Relaxed structures from a DFT study of interstitial H in amorphous InGaZnO4 (cooled at 270 K/ps)

They can include metastable forms and reference structures, such as a clean host or a free molecule. Learned potentials proposed many of the starting structures, and made any amorphous part.

A periodic cell (Ga24HIn24O96Zn24, charge -1), relaxed in HSE06:
169
Lattice="12.8965 0 0 0 12.8965 0 0 0 12.8965" pbc="T T T"
O 0.474 0.576 0.042
O 12.361 7.12 0.011
In 0.516 8.914 0.019
In 8.749 0.386 0.162
In 0.011 2.581 0.185
O 0.656 4.646 0.176
O 6.24 2.401 0.292
O 2.533 9.082 0.282
Zn 5.473 4.335 0.475
In 3.359 11.088 0.639
Ga 3.127 7.394 0.719
O 10.454 9.513 0.778
O 7.003 5.432 0.853
Zn 8.563 9.913 0.895
O 5.219 10.221 0.874
Ga 0.212 11.934 0.909
O 9.961 6.012 1.07
In 11.939 5.396 1.239
O 4.85 7.549 1.31
Zn 3.433 1.793 1.433
O 8.941 2.04 1.38
O 11.595 3.361 1.627
O 4.094 3.825 1.682
In 2.16 4.603 1.708
O 7.372 8.552 1.651
O 8.496 11.704 1.72
In 6.277 11.864 1.666
O 4.329 12.891 1.682
O 1.56 2.524 1.785
O 1.74 11.452 1.787
O 1.892 6.656 1.906
In 7.048 2.365 2.165
O 11.852 11.693 2.175
Zn 6.524 6.482 2.331
O 12.841 9.047 2.355
Ga 10.28 2.557 2.523
Ga 11.138 9.921 2.546
Zn 4.91 9.134 2.655
Zn 10.001 6.784 2.95
O 6.837 0.492 3.047
Zn 1.409 10.152 3.14
O 11.895 6.088 3.228
Zn 0.562 7.361 3.191
O 10.522 0.913 3.393
O 10.005 8.667 3.442
O 3.105 9.2 3.37
O 8.188 6.468 3.55
Zn 7.976 8.529 3.501
O 5.167 5.916 3.585
O 5.441 11.075 3.574
O 3.552 1.966 3.734
O 6.66 3.595 3.698
In 8.727 12.388 3.748
In 4.54 3.938 3.836
O 2.203 4.416 3.83
In 4.712 0.176 3.936
In 1.367 2.259 3.899
Ga 11.843 12.531 3.944
O 9.719 3.542 3.999
O 0.741 0.158 4.07
O 10.591 11.115 4.124
O 6.017 8.536 4.402
O 8.022 10.429 4.432
O 12.386 2.963 4.655
Zn 11.602 4.786 4.694
In 8.119 4.766 4.788
O 1.329 7.625 5.045
Ga 6.285 10.302 5.033
Ga 5.584 6.833 5.093
Ga 3.005 8.635 5.057
O 0.904 10.382 5.129
O 8.579 0.839 5.394
In 10.413 1.891 5.365
O 3.366 12.378 5.418
O 5.519 1.443 5.459
In 9.751 9.776 5.516
Ga 1.554 12.134 5.465
In 2.288 5.494 5.572
O 3.838 7.047 5.687
O 11.558 0.159 5.825
Zn 3.751 2.112 5.949
O 4.027 4.13 5.97
O 10.182 5.499 5.951
O 6.879 6.007 6.044
O 11.5 8.588 5.981
O 1.674 2.264 6.066
Ga 0.401 8.885 6.146
Ga 7.153 1.683 6.217
O 0.186 5.066 6.27
Ga 0.064 3.176 6.539
O 7.91 3.42 6.599
O 8.937 8.089 6.55
O 3.406 9.523 6.583
O 6.088 11.037 6.644
Ga 10.514 7.154 6.696
Zn 4.153 11.33 6.935
O 11.122 2.922 6.977
O 9.345 11.102 7.064
O 1.231 12.489 7.222
Zn 3.974 7.834 7.512
In 11.057 12.066 7.523
Zn 6.74 4.773 7.616
O 2.417 5.518 7.658
Ga 7.697 7.38 7.718
Zn 7.558 11.759 7.712
O 6.85 0.867 7.841
In 9.737 4.274 7.788
O 5.916 7.903 7.78
Zn 1.909 1.316 7.904
Ga 3.757 4.198 7.949
O 0.823 8.273 7.869
O 3.78 2.214 8.006
In 0.441 6.176 8.072
O 8.348 5.724 8.321
O 11.337 6.962 8.338
O 0.569 2.842 8.439
O 12.304 10.683 8.53
O 4.175 12.47 8.589
Ga 5.239 1.099 8.69
O 5.223 4.994 8.654
Ga 1.029 11.549 8.792
O 10.677 0.438 9.106
O 7.767 8.516 9.273
In 12.007 8.733 9.345
O 2.43 10.526 9.303
O 3.767 7.693 9.409
O 10.483 3.425 9.511
Ga 5.816 8.477 9.562
O 7.979 11.82 9.604
O 0.882 0.289 9.673
Zn 2.168 8.669 9.693
In 12.06 1.856 9.799
Ga 1.297 3.849 9.88
O 3.071 4.155 9.853
O 0.405 5.409 9.991
Ga 3.965 11.353 10.09
Ga 9.233 0.062 10.194
O 5.325 10.105 10.238
O 5.604 1.919 10.304
In 4.36 5.971 10.525
O 10.499 9.181 10.716
O 0.62 8.281 10.753
Ga 8.72 8.64 10.767
H 5.207 12.406 10.869
Zn 4.088 3.003 10.998
Zn 6.782 11.276 11.016
O 8.563 1.573 11.109
O 0.937 2.549 11.1
Ga 9.76 3.037 11.137
O 5.84 7.418 11.11
Zn 6.913 3.077 11.332
In 1.898 0.625 11.459
O 5.331 4.417 11.493
O 2.959 11.758 11.64
O 8.518 4.2 11.711
Zn 0.918 6.256 11.666
O 11.259 2.237 11.771
O 9.914 12.225 11.776
O 8.942 7.181 11.856
O 7.73 9.723 11.962
Zn 10.895 10.646 11.992
Zn 5.369 0.844 12.085
O 2.873 6.335 12.104
O 3.521 1.663 12.282
O 12.763 10.764 12.414
O 6.834 12.541 12.638
Ga 8.504 5.665 12.791
Zn 10.518 7.726 12.822
In 6.13 8.505 12.815

A periodic cell (Ga24HIn24O96Zn24, charge +1), relaxed in r2SCAN:
169
Lattice="12.8965 0 0 0 12.8965 0 0 0 12.8965" pbc="T T T"
Zn 10.458 7.71 0.035
In 6.316 8.227 0.049
O 0.526 0.54 0.079
H 6.702 1.146 0.074
O 0.595 4.585 0.122
O 12.284 7.062 0.058
In 0.383 8.883 0.108
In 9.387 0.548 0.256
O 6.327 2.037 0.307
In 12.817 2.522 0.265
Zn 5.162 5.254 0.521
Ga 3.026 7.406 0.519
In 3.38 10.996 0.529
O 10.529 9.529 0.727
Zn 8.672 10.107 0.745
O 6.986 6.033 0.759
O 5.141 10.006 0.842
Ga 0.192 11.881 0.885
O 4.719 7.283 1.14
O 9.917 5.985 1.155
In 11.934 5.375 1.294
Zn 3.342 1.747 1.445
O 8.941 2.132 1.55
O 4.309 12.813 1.508
O 4.151 4.008 1.601
In 2.146 4.624 1.645
In 6.319 11.679 1.563
O 8.614 11.899 1.589
O 7.383 8.988 1.692
O 1.73 11.27 1.666
O 1.514 2.547 1.785
O 1.789 6.714 1.752
O 11.685 3.381 1.858
O 11.798 11.74 2.13
In 7.021 2.28 2.264
O 12.831 9.047 2.337
Ga 11.125 9.955 2.547
Zn 6.8 5.769 2.642
Zn 4.926 8.996 2.611
Ga 10.297 2.615 2.687
O 6.792 0.377 3.002
Zn 10.085 6.792 3.035
Zn 1.432 10.124 3.149
Zn 0.6 7.358 3.187
O 11.935 6.096 3.295
O 3.111 9.116 3.321
Zn 7.951 8.468 3.418
O 9.991 8.685 3.419
O 10.533 0.934 3.488
O 3.578 1.955 3.497
O 6.74 3.862 3.461
O 5.385 11.021 3.473
O 5.168 5.944 3.658
O 8.299 6.439 3.684
In 8.747 12.434 3.723
In 4.704 0.139 3.797
In 4.513 3.94 3.792
O 2.21 4.438 3.794
In 1.355 2.268 3.879
O 0.744 0.14 4.038
Ga 11.84 12.557 3.99
O 10.637 11.119 4.15
O 9.785 3.549 4.194
O 8.021 10.492 4.344
O 6.051 8.521 4.378
Zn 11.672 4.774 4.738
O 12.382 2.918 4.787
Ga 6.286 10.322 4.932
O 1.341 7.625 5.024
In 8.287 4.807 5.062
Ga 3.022 8.647 5.051
O 0.891 10.385 5.072
O 5.531 1.568 5.237
Ga 5.603 6.864 5.173
O 3.393 12.436 5.344
O 8.568 0.857 5.414
Ga 1.58 12.122 5.426
In 9.678 9.76 5.472
In 10.411 1.923 5.577
In 2.361 5.515 5.567
O 3.853 7.101 5.749
O 11.598 0.186 5.934
Zn 3.793 2.061 5.925
O 1.762 2.169 6.006
O 4.026 4.096 5.96
O 10.246 5.474 6.012
O 11.465 8.608 5.966
Ga 0.377 8.884 6.092
Ga 7.091 1.681 6.183
O 6.893 6.06 6.18
O 0.297 5.032 6.274
O 8.912 8.063 6.545
O 6.046 11.063 6.544
Ga 0.184 3.15 6.567
O 7.785 3.381 6.568
O 3.308 9.579 6.594
Ga 10.514 7.18 6.667
Zn 4.142 11.36 6.847
O 9.236 11.074 7.033
O 1.442 12.354 7.228
O 11.232 2.951 7.269
In 10.952 11.986 7.544
Zn 3.849 7.933 7.611
Zn 6.842 4.641 7.735
O 2.552 5.564 7.694
Ga 7.622 7.327 7.68
Zn 7.473 11.749 7.666
O 6.75 0.855 7.795
O 5.826 7.9 7.82
O 0.711 8.239 7.807
Zn 2.013 1.212 7.875
O 3.821 2.166 7.981
Ga 3.789 4.142 7.952
In 0.568 6.159 8.07
In 10.178 4.652 8.174
O 11.3 6.7 8.303
O 0.76 2.787 8.392
O 8.398 5.692 8.376
O 12.274 10.643 8.482
O 4.182 12.411 8.605
Ga 5.215 1.084 8.748
O 5.281 4.853 8.731
Ga 1.007 11.443 8.765
O 10.559 0.435 9.101
O 7.756 8.478 9.234
In 12.073 8.653 9.298
In 12.015 1.865 9.459
O 3.755 7.757 9.522
O 2.281 10.393 9.545
O 0.847 0.218 9.604
Ga 5.827 8.478 9.605
O 7.856 11.835 9.553
O 10.659 3.478 9.867
O 3.072 4.052 9.892
O 0.364 5.326 9.948
Ga 3.887 11.189 9.94
Ga 1.287 3.779 9.951
Ga 9.099 0.05 10.204
O 5.36 10.174 10.228
Zn 2.331 8.617 10.443
O 5.448 1.701 10.476
In 4.399 5.917 10.456
O 10.518 9.182 10.554
Ga 8.784 8.54 10.685
O 0.528 8.147 10.823
O 0.568 2.479 11.038
O 5.869 7.367 11.111
Zn 6.906 11.13 11.064
O 8.502 1.54 11.174
Zn 4.091 3.034 11.174
In 1.795 0.633 11.383
Ga 9.74 2.952 11.353
Zn 6.808 2.992 11.468
Zn 0.783 6.189 11.647
O 3.411 12.046 11.55
O 5.345 4.417 11.68
O 9.111 7.063 11.732
O 9.782 12.055 11.71
Zn 10.963 10.604 11.813
O 8.437 4.099 11.893
O 7.803 9.575 11.922
O 2.807 6.247 11.976
Zn 4.891 0.517 12.112
O 3.286 1.759 12.34
O 12.802 10.762 12.322
O 10.904 1.952 12.368
O 6.519 12.403 12.484
O 2.482 9.051 12.708
Ga 8.54 5.669 12.78

A periodic cell (Ga24HIn24O96Zn24, charge +1), relaxed in HSE06:
169
Lattice="12.8965 0 0 0 12.8965 0 0 0 12.8965" pbc="T T T"
Zn 10.471 7.71 0.035
O 0.522 0.541 0.089
H 6.69 1.147 0.062
O 0.59 4.578 0.142
O 12.3 7.066 0.061
In 6.31 8.221 0.056
In 0.395 8.882 0.104
In 9.38 0.558 0.238
O 6.343 2.04 0.303
In 12.816 2.52 0.275
Zn 5.146 5.264 0.512
Ga 3.022 7.397 0.507
In 3.388 10.993 0.535
O 10.512 9.528 0.742
O 6.99 6.003 0.754
Zn 8.65 10.097 0.775
O 5.15 10.024 0.86
Ga 0.202 11.88 0.902
O 9.927 5.99 1.144
O 4.717 7.268 1.104
In 11.927 5.372 1.283
Zn 3.337 1.751 1.456
O 8.952 2.115 1.544
O 4.302 12.816 1.543
O 4.123 4.018 1.597
In 6.297 11.726 1.563
O 8.591 11.911 1.58
In 2.129 4.616 1.666
O 1.802 6.698 1.746
O 7.378 8.942 1.695
O 1.749 11.283 1.667
O 1.504 2.546 1.808
O 11.657 3.38 1.825
O 11.824 11.728 2.154
In 7.036 2.274 2.252
O 12.842 9.047 2.332
Zn 6.818 5.749 2.639
Zn 4.944 9.041 2.632
Ga 11.136 9.95 2.552
Ga 10.299 2.608 2.689
O 6.792 0.392 3
Zn 10.092 6.792 3.035
Zn 1.446 10.121 3.144
Zn 0.605 7.349 3.175
O 11.941 6.083 3.275
O 3.125 9.117 3.335
O 6.713 3.84 3.435
Zn 7.96 8.46 3.428
O 10 8.684 3.427
O 10.529 0.928 3.485
O 3.576 1.969 3.524
O 5.409 11.04 3.485
O 5.183 5.944 3.652
O 8.309 6.421 3.683
In 8.744 12.434 3.712
In 4.697 0.142 3.81
In 4.503 3.96 3.771
O 2.216 4.446 3.804
In 1.355 2.264 3.897
Ga 11.834 12.559 4.003
O 0.735 0.144 4.073
O 10.633 11.12 4.147
O 9.768 3.538 4.185
O 6.06 8.528 4.387
O 8.037 10.498 4.351
Zn 11.673 4.776 4.741
O 12.383 2.918 4.768
Ga 6.306 10.326 4.935
O 1.34 7.623 5.022
In 8.297 4.814 5.069
Ga 3.018 8.634 5.056
O 0.902 10.376 5.081
Ga 5.603 6.865 5.162
O 5.523 1.516 5.257
O 3.383 12.419 5.342
O 8.561 0.858 5.396
Ga 1.577 12.109 5.443
In 9.688 9.777 5.48
In 10.392 1.923 5.563
In 2.366 5.498 5.578
O 3.855 7.091 5.747
O 11.57 0.194 5.939
Zn 3.798 2.086 5.91
O 4.04 4.102 5.95
O 1.748 2.206 6.018
O 10.239 5.501 5.983
O 11.461 8.617 5.971
Ga 0.371 8.875 6.085
Ga 7.088 1.674 6.174
O 6.9 6.079 6.17
O 0.291 5.032 6.276
O 7.745 3.387 6.534
O 6.064 11.048 6.549
Ga 0.144 3.154 6.566
O 8.919 8.085 6.556
O 3.32 9.575 6.585
Ga 10.51 7.188 6.664
Zn 4.163 11.359 6.838
O 9.264 11.085 7.039
O 11.184 3.004 7.201
O 1.417 12.372 7.242
Zn 3.889 7.957 7.601
In 10.967 11.998 7.555
Zn 6.832 4.66 7.716
O 2.524 5.522 7.685
Ga 7.638 7.334 7.681
Zn 7.488 11.75 7.672
O 6.755 0.862 7.795
Zn 1.992 1.239 7.847
O 5.849 7.903 7.838
O 0.687 8.229 7.802
O 3.817 2.163 7.97
Ga 3.786 4.136 7.953
In 0.559 6.157 8.061
In 10.189 4.653 8.164
O 8.412 5.684 8.347
O 11.297 6.694 8.292
O 0.693 2.756 8.402
O 12.277 10.652 8.494
O 4.199 12.403 8.612
Ga 5.213 1.084 8.735
O 5.27 4.855 8.728
Ga 1.008 11.455 8.782
O 10.579 0.431 9.117
O 7.768 8.46 9.252
In 12.072 8.661 9.297
O 3.756 7.744 9.507
O 2.286 10.401 9.544
In 12.033 1.82 9.568
Ga 5.846 8.477 9.617
O 7.866 11.839 9.564
O 0.842 0.204 9.655
O 10.664 3.453 9.842
Ga 1.275 3.771 9.925
O 3.056 4.036 9.879
O 0.368 5.324 9.933
Ga 3.89 11.188 9.944
Ga 9.111 0.046 10.207
O 5.36 10.169 10.227
In 4.397 5.923 10.446
Zn 2.323 8.605 10.407
O 5.441 1.712 10.459
O 10.524 9.179 10.556
Ga 8.792 8.54 10.698
O 0.522 8.159 10.814
O 0.595 2.483 11.057
O 5.856 7.373 11.12
Zn 6.91 11.123 11.07
O 8.513 1.536 11.175
Zn 4.081 3.037 11.164
Ga 9.74 2.953 11.331
In 1.803 0.626 11.412
Zn 6.801 3.016 11.473
Zn 0.78 6.184 11.637
O 3.411 12.035 11.56
O 5.326 4.426 11.67
O 9.12 7.062 11.735
O 9.797 12.067 11.717
Zn 10.955 10.594 11.835
O 8.451 4.106 11.879
O 2.797 6.271 11.943
O 7.801 9.567 11.933
Zn 4.892 0.525 12.071
O 3.294 1.75 12.342
O 10.919 1.952 12.329
O 12.793 10.753 12.355
O 6.5 12.411 12.482
O 2.478 9.053 12.737
Ga 8.545 5.671 12.776

A periodic cell (Ga24HIn24O96Zn24, charge +1), relaxed in r2SCAN:
169
Lattice="12.8965 0 0 0 12.8965 0 0 0 12.8965" pbc="T T T"
In 6.273 8.201 0.033
In 8.68 0.367 0.13
O 0.666 0.568 0.09
O 0.605 4.652 0.136
O 12.302 7.098 0.057
In 0.432 8.91 0.118
In -0.001 2.552 0.186
O 6.199 2.432 0.413
Zn 5.395 4.482 0.458
Ga 3.112 7.394 0.527
In 3.416 10.99 0.494
O 6.869 5.798 0.705
O 10.529 9.571 0.737
Zn 8.64 9.949 0.807
O 5.214 10.085 0.838
Ga 0.227 11.917 0.864
O 9.923 6.101 1.192
In 11.896 5.392 1.261
O 4.74 7.483 1.288
O 8.913 2.002 1.38
Zn 3.326 1.889 1.475
O 4.364 12.888 1.507
O 11.536 3.359 1.587
O 1.767 11.251 1.623
O 4.064 3.939 1.662
In 2.119 4.701 1.677
O 1.824 6.781 1.749
O 7.417 8.755 1.672
In 6.316 11.663 1.665
O 8.513 11.732 1.658
O 1.48 2.614 1.785
O 11.892 11.718 2.164
In 7.069 2.317 2.281
O 12.839 9.064 2.339
Ga 10.258 2.544 2.528
Ga 11.133 9.965 2.549
Zn 6.637 5.882 2.592
Zn 4.868 8.97 2.623
O 6.803 0.413 3.017
Zn 10.064 6.826 3.057
Zn 0.591 7.384 3.175
Zn 1.406 10.186 3.16
O 11.941 6.104 3.257
O 10.519 0.927 3.416
O 9.992 8.711 3.444
O 3.081 9.19 3.367
O 6.689 3.895 3.469
Zn 7.931 8.473 3.473
O 5.341 11.067 3.537
O 3.491 1.948 3.554
O 8.224 6.458 3.605
O 5.071 5.945 3.688
In 8.75 12.415 3.722
In 4.683 0.181 3.826
In 4.501 3.917 3.849
O 2.18 4.46 3.806
In 1.302 2.295 3.878
O 0.756 0.159 4.028
O 9.676 3.513 3.999
Ga 11.844 12.574 3.953
O 10.6 11.155 4.127
O 5.994 8.537 4.39
O 7.988 10.472 4.363
O 12.343 2.973 4.69
Zn 11.676 4.822 4.72
In 8.244 4.818 4.945
O 1.302 7.641 5.032
Ga 6.258 10.317 4.965
Ga 2.985 8.638 5.062
O 0.863 10.429 5.091
O 5.479 1.653 5.215
Ga 5.559 6.876 5.181
O 8.54 0.867 5.36
In 10.361 1.969 5.442
O 3.36 12.518 5.425
In 9.682 9.81 5.489
Ga 1.536 12.17 5.466
In 2.302 5.524 5.577
O 3.813 7.097 5.774
O 11.576 0.244 5.854
Zn 3.668 2.019 5.904
O 10.198 5.549 5.875
O 1.645 2.185 6.035
O 3.953 4.07 5.968
O 11.453 8.656 5.976
Ga 7.08 1.728 6.1
O 6.888 6.088 6.136
Ga 0.364 8.92 6.108
O 0.249 5.045 6.277
O 7.787 3.412 6.499
O 8.893 8.113 6.532
Ga 0.067 3.157 6.565
Ga 10.491 7.211 6.631
O 3.248 9.558 6.614
O 6.039 11.057 6.579
Zn 4.11 11.286 6.817
O 11.115 3.055 7.057
O 9.289 11.147 7.052
O 1.267 12.396 7.258
In 11.039 12.07 7.508
Zn 3.826 7.911 7.624
Zn 7.512 11.774 7.644
O 6.722 0.851 7.684
Zn 6.844 4.673 7.665
O 2.501 5.565 7.701
Ga 7.612 7.357 7.658
O 5.821 7.936 7.8
O 0.679 8.268 7.824
Zn 1.863 1.252 7.903
Ga 3.788 4.171 7.91
O 3.744 2.136 7.965
In 10.131 4.651 8.065
In 0.513 6.183 8.072
O 8.381 5.728 8.335
O 11.267 6.713 8.265
O 0.617 2.791 8.434
Ga 5.109 0.956 8.481
O 4.091 12.327 8.531
O 5.279 4.92 8.641
O 12.251 10.688 8.556
Ga 1 11.466 8.837
O 10.631 0.487 9.079
O 7.755 8.518 9.226
In 12.058 8.691 9.331
O 3.773 7.768 9.532
Ga 5.824 8.501 9.588
O 2.282 10.405 9.583
O 7.801 11.998 9.56
O 0.911 0.231 9.707
O 10.664 3.514 9.712
In 12.097 1.807 9.83
O 3.16 4.038 9.834
Ga 1.359 3.815 9.877
O 0.435 5.356 9.962
Ga 3.893 11.201 9.97
Ga 9.177 0.107 10.136
O 5.384 10.201 10.224
H 6.486 1.315 10.322
O 5.517 1.418 10.277
In 4.438 5.914 10.449
Zn 2.348 8.625 10.461
O 10.512 9.182 10.637
Ga 8.752 8.582 10.7
O 0.54 8.158 10.829
Zn 4.244 2.946 10.985
O 8.468 1.658 11.084
O 0.914 2.531 11.094
O 5.884 7.372 11.088
Zn 6.907 11.165 11.054
Ga 9.855 3.005 11.257
In 1.998 0.657 11.431
O 5.509 4.316 11.442
O 3.517 12.062 11.576
Zn 7.092 3.158 11.729
Zn 0.831 6.208 11.665
O 9.768 12.162 11.692
O 11.23 1.975 11.848
O 9.021 7.141 11.807
O 7.769 9.626 11.93
Zn 10.919 10.678 11.88
O 8.708 4.169 12.015
O 2.891 6.224 11.997
O 3.498 1.825 12.335
O 12.783 10.778 12.329
Zn 5.158 0.776 12.62
O 6.712 12.492 12.55
O 2.534 9.037 12.672
Ga 8.548 5.744 12.886
Zn 10.505 7.769 12.857

A periodic cell (Ga24HIn24O96Zn24, charge +1), relaxed in HSE06:
169
Lattice="12.8965 0 0 0 12.8965 0 0 0 12.8965" pbc="T T T"
In 6.259 8.226 0.028
In 8.659 0.362 0.139
O 0.65 0.569 0.09
O 12.313 7.094 0.058
In 0.429 8.906 0.102
In 12.893 2.55 0.189
O 0.6 4.641 0.157
O 6.206 2.449 0.418
Zn 5.386 4.479 0.461
Ga 3.102 7.384 0.514
In 3.416 10.981 0.488
O 6.883 5.759 0.712
O 10.513 9.571 0.745
Zn 8.621 9.947 0.825
O 5.214 10.103 0.858
Ga 0.238 11.916 0.879
O 9.929 6.099 1.183
In 11.886 5.38 1.253
O 4.733 7.493 1.255
O 8.906 1.984 1.386
O 4.368 0.011 1.518
Zn 3.317 1.891 1.487
O 11.518 3.352 1.571
O 1.79 11.275 1.627
O 4.041 3.942 1.659
In 2.1 4.686 1.698
O 1.839 6.756 1.746
O 7.421 8.709 1.66
In 6.293 11.694 1.677
O 8.481 11.732 1.666
O 1.467 2.606 1.808
O 11.916 11.705 2.186
In 7.072 2.322 2.28
O 12.849 9.06 2.324
Ga 10.255 2.533 2.527
Ga 11.142 9.96 2.548
Zn 6.668 5.869 2.596
Zn 4.866 8.95 2.621
O 6.808 0.432 3.017
Zn 10.072 6.822 3.057
Zn 1.419 10.178 3.145
O 11.948 6.089 3.237
Zn 0.596 7.375 3.158
O 10.518 0.919 3.414
O 9.999 8.71 3.44
O 3.089 9.185 3.377
O 6.669 3.88 3.47
Zn 7.938 8.468 3.469
O 5.356 11.094 3.547
O 3.499 1.964 3.581
O 8.24 6.442 3.616
O 5.085 5.954 3.672
In 8.746 12.414 3.723
In 4.685 0.19 3.844
In 4.487 3.947 3.832
O 2.186 4.466 3.818
In 1.303 2.286 3.894
O 9.657 3.491 3.996
Ga 11.837 12.572 3.967
O 0.743 0.163 4.058
O 10.592 11.153 4.121
O 5.999 8.542 4.382
O 7.998 10.471 4.366
O 12.347 2.973 4.687
Zn 11.686 4.828 4.728
In 8.246 4.811 4.952
O 1.302 7.636 5.027
Ga 6.268 10.32 4.957
Ga 2.978 8.632 5.067
O 0.872 10.413 5.091
O 5.48 1.602 5.247
Ga 5.561 6.878 5.168
O 8.546 0.866 5.355
In 10.36 1.966 5.434
O 3.355 12.488 5.407
In 9.687 9.816 5.489
Ga 1.54 12.15 5.469
In 2.307 5.518 5.586
O 3.816 7.093 5.767
O 11.55 0.239 5.865
Zn 3.68 2.054 5.894
O 10.193 5.559 5.857
O 1.645 2.211 6.039
O 3.97 4.085 5.961
O 11.444 8.652 5.969
Ga 7.086 1.716 6.104
O 6.889 6.1 6.126
Ga 0.352 8.906 6.095
O 0.25 5.049 6.278
O 7.758 3.413 6.482
O 8.899 8.125 6.541
Ga 0.058 3.166 6.562
Ga 10.485 7.21 6.628
O 3.259 9.554 6.608
O 6.053 11.039 6.577
Zn 4.126 11.287 6.81
O 11.1 3.08 7.028
O 9.306 11.143 7.05
O 1.275 12.4 7.257
In 11.033 12.075 7.522
Zn 3.861 7.933 7.616
O 6.734 0.849 7.693
Zn 6.835 4.692 7.653
O 2.479 5.538 7.692
Ga 7.623 7.365 7.662
Zn 7.521 11.766 7.652
O 5.84 7.94 7.818
O 0.647 8.256 7.814
Zn 1.861 1.262 7.888
Ga 3.785 4.17 7.911
O 3.753 2.136 7.954
In 10.138 4.661 8.064
In 0.506 6.18 8.069
O 8.39 5.727 8.311
O 11.264 6.697 8.251
O 0.596 2.783 8.435
Ga 5.115 0.958 8.473
O 4.113 12.323 8.536
O 5.269 4.922 8.643
O 12.258 10.7 8.555
Ga 1.006 11.479 8.836
O 10.646 0.478 9.1
O 7.761 8.504 9.244
In 12.062 8.71 9.329
O 3.776 7.759 9.524
Ga 5.836 8.503 9.601
O 2.285 10.411 9.574
O 7.828 11.993 9.57
O 0.925 0.235 9.713
O 10.651 3.502 9.689
In 12.1 1.808 9.84
O 3.15 4.029 9.824
Ga 1.354 3.807 9.869
O 0.439 5.35 9.951
Ga 3.891 11.205 9.971
Ga 9.187 0.113 10.155
O 5.378 10.201 10.231
H 6.483 1.332 10.314
O 5.519 1.435 10.264
In 4.438 5.918 10.443
Zn 2.343 8.62 10.438
O 10.514 9.197 10.621
Ga 8.762 8.585 10.71
O 0.532 8.169 10.818
Zn 4.236 2.947 10.981
O 8.472 1.659 11.088
O 0.914 2.531 11.096
O 5.871 7.382 11.1
Zn 6.91 11.168 11.053
Ga 9.851 3.006 11.239
In 1.987 0.655 11.444
O 5.49 4.324 11.443
O 3.486 12.046 11.58
Zn 7.093 3.183 11.731
Zn 0.825 6.199 11.659
O 9.773 12.181 11.717
O 11.242 2.005 11.832
O 9.034 7.145 11.809
O 7.769 9.627 11.933
Zn 10.909 10.678 11.893
O 8.717 4.18 11.995
O 2.881 6.246 11.966
O 3.492 1.817 12.329
O 12.773 10.773 12.359
Zn 5.161 0.799 12.64
O 6.705 12.499 12.558
O 2.52 9.036 12.691
Ga 8.55 5.748 12.878
Zn 10.51 7.763 12.878
